Relaxed structures from a DFT study of the step Br* + H* → HBr (earlier: HBr dissociates at a bond to H) on bare Ru(0001)

They can include metastable forms, forms that only their symmetry keeps from distorting, and reference structures, such as a clean host or a free molecule. Many lattices were held, and may come from another functional. Learned potentials proposed many of the starting structures, and made any amorphous part.

A slab (1 Br, 1 H and 64 Ru atoms), relaxed in r2SCAN+rVV10 with the first 32 atoms held:
66
Lattice="10.788 0 0 -5.394 9.3427 0 0 0 18" pbc="T T F"
Ru 0 1.557 4.75
Ru 2.697 1.557 4.75
Ru 5.394 1.557 4.75
Ru 8.091 1.557 4.75
Ru -1.348 3.893 4.75
Ru 1.348 3.893 4.75
Ru 4.045 3.893 4.75
Ru 6.743 3.893 4.75
Ru -2.697 6.228 4.75
Ru 0 6.228 4.75
Ru 2.697 6.228 4.75
Ru 5.394 6.228 4.75
Ru -4.045 8.564 4.75
Ru -1.348 8.564 4.75
Ru 1.348 8.564 4.75
Ru 4.045 8.564 4.75
Ru 1.348 0.779 6.876
Ru 4.045 0.779 6.876
Ru 6.743 0.779 6.876
Ru 9.44 0.779 6.876
Ru 0 3.114 6.876
Ru 2.697 3.114 6.876
Ru 5.394 3.114 6.876
Ru 8.091 3.114 6.876
Ru -1.348 5.45 6.876
Ru 1.348 5.45 6.876
Ru 4.045 5.45 6.876
Ru 6.743 5.45 6.876
Ru -2.697 7.786 6.876
Ru 0 7.786 6.876
Ru 2.697 7.786 6.876
Ru 5.394 7.786 6.876
Ru 8.099 1.545 8.994
Ru 0.004 1.554 9.003
Ru 2.71 1.555 9.005
Ru 5.405 1.55 9
Ru -1.339 3.891 9.004
Ru 1.356 3.879 9
Ru 4.051 3.891 8.998
Ru 6.751 3.888 9.004
Ru -2.684 6.223 9.007
Ru 0.008 6.225 8.993
Ru 2.711 6.221 9.002
Ru 5.395 6.227 8.99
Ru -4.037 8.554 9.004
Ru -1.348 8.564 8.998
Ru 1.355 8.567 9.002
Ru 4.061 8.565 9.007
Ru 1.354 0.777 11.047
Ru 4.042 0.79 11.044
Ru 6.747 0.814 11.048
Ru 9.453 0.792 11.045
Ru 0.008 3.091 11.046
Ru 2.707 3.1 11.044
Ru 5.387 3.108 11.049
Ru 4.083 5.426 11.043
Ru -2.709 7.795 11.046
Ru 5.418 7.783 11.044
Ru 8.094 3.093 11.069
Ru -1.358 5.435 11.065
Ru 1.354 5.439 11.056
Ru 6.73 5.458 11.07
Ru -0.003 7.79 11.061
Ru 2.709 7.786 11.06
H 8.089 4.67 12.143
Br 1.342 7.006 13.13

A slab (1 Br, 1 H and 64 Ru atoms), relaxed in rev-vdW-DF2 with the first 32 atoms held:
66
Lattice="10.788 0 0 -5.394 9.3427 0 0 0 18" pbc="T T F"
Ru 0 1.557 4.75
Ru 2.697 1.557 4.75
Ru 5.394 1.557 4.75
Ru 8.091 1.557 4.75
Ru -1.348 3.893 4.75
Ru 1.348 3.893 4.75
Ru 4.045 3.893 4.75
Ru 6.743 3.893 4.75
Ru -2.697 6.228 4.75
Ru 0 6.228 4.75
Ru 2.697 6.228 4.75
Ru 5.394 6.228 4.75
Ru -4.045 8.564 4.75
Ru -1.348 8.564 4.75
Ru 1.348 8.564 4.75
Ru 4.045 8.564 4.75
Ru 1.348 0.779 6.876
Ru 4.045 0.779 6.876
Ru 6.743 0.779 6.876
Ru 9.44 0.779 6.876
Ru 0 3.114 6.876
Ru 2.697 3.114 6.876
Ru 5.394 3.114 6.876
Ru 8.091 3.114 6.876
Ru -1.348 5.45 6.876
Ru 1.348 5.45 6.876
Ru 4.045 5.45 6.876
Ru 6.743 5.45 6.876
Ru -2.697 7.786 6.876
Ru 0 7.786 6.876
Ru 2.697 7.786 6.876
Ru 5.394 7.786 6.876
Ru 8.097 1.546 9
Ru 0.003 1.556 9.008
Ru 2.709 1.556 9.011
Ru 5.404 1.55 9.005
Ru -1.34 3.892 9.008
Ru 1.354 3.881 9.005
Ru 4.05 3.893 9.003
Ru 6.749 3.889 9.009
Ru -2.685 6.225 9.011
Ru 0.006 6.226 9
Ru 2.71 6.222 9.008
Ru 5.393 6.228 8.997
Ru -4.039 8.556 9.009
Ru -1.35 8.566 9.003
Ru 1.354 8.567 9.007
Ru 4.059 8.566 9.012
Ru 1.353 0.778 11.063
Ru 4.042 0.789 11.061
Ru 6.746 0.814 11.065
Ru 9.451 0.792 11.061
Ru 0.006 3.094 11.062
Ru 2.706 3.102 11.061
Ru 5.387 3.109 11.065
Ru 8.093 3.092 11.082
Ru -1.358 5.437 11.08
Ru 1.353 5.436 11.073
Ru 4.081 5.427 11.062
Ru 6.728 5.459 11.084
Ru -2.709 7.795 11.062
Ru -0.008 7.793 11.076
Ru 2.711 7.788 11.076
Ru 5.415 7.783 11.06
H 8.088 4.67 12.176
Br 1.34 7.005 13.141

A slab (1 Br, 1 H and 64 Ru atoms), relaxed in PBEsol with the first 32 atoms held:
66
Lattice="10.788 0 0 -5.394 9.3427 0 0 0 18" pbc="T T F"
Ru 0 1.557 4.75
Ru 2.697 1.557 4.75
Ru 5.394 1.557 4.75
Ru 8.091 1.557 4.75
Ru -1.348 3.893 4.75
Ru 1.348 3.893 4.75
Ru 4.045 3.893 4.75
Ru 6.743 3.893 4.75
Ru -2.697 6.228 4.75
Ru 0 6.228 4.75
Ru 2.697 6.228 4.75
Ru 5.394 6.228 4.75
Ru -4.045 8.564 4.75
Ru -1.348 8.564 4.75
Ru 1.348 8.564 4.75
Ru 4.045 8.564 4.75
Ru 1.348 0.779 6.876
Ru 4.045 0.779 6.876
Ru 6.743 0.779 6.876
Ru 9.44 0.779 6.876
Ru 0 3.114 6.876
Ru 2.697 3.114 6.876
Ru 5.394 3.114 6.876
Ru 8.091 3.114 6.876
Ru -1.348 5.45 6.876
Ru 1.348 5.45 6.876
Ru 4.045 5.45 6.876
Ru 6.743 5.45 6.876
Ru -2.697 7.786 6.876
Ru 0 7.786 6.876
Ru 2.697 7.786 6.876
Ru 5.394 7.786 6.876
Ru 5.404 1.55 8.981
Ru 8.097 1.545 8.975
Ru 0.003 1.555 8.983
Ru 2.71 1.555 8.985
Ru -1.338 3.891 8.984
Ru 1.355 3.879 8.98
Ru 4.05 3.891 8.979
Ru 6.75 3.889 8.984
Ru -2.684 6.224 8.987
Ru 0.007 6.225 8.974
Ru 2.711 6.221 8.983
Ru 5.394 6.227 8.972
Ru -4.037 8.555 8.984
Ru -1.35 8.565 8.978
Ru 1.354 8.568 8.983
Ru 4.061 8.565 8.987
Ru 1.353 0.777 11.01
Ru 4.042 0.79 11.01
Ru 6.746 0.817 11.014
Ru 9.452 0.793 11.01
Ru 0.007 3.091 11.011
Ru 2.707 3.101 11.009
Ru 5.386 3.108 11.013
Ru 8.094 3.095 11.03
Ru -1.361 5.434 11.029
Ru 1.353 5.44 11.023
Ru 4.083 5.425 11.01
Ru 6.731 5.457 11.032
Ru -2.71 7.795 11.011
Ru -0.004 7.79 11.026
Ru 2.707 7.786 11.027
Ru 5.417 7.783 11.009
H 8.086 4.669 12.102
Br 1.342 7.006 13.043
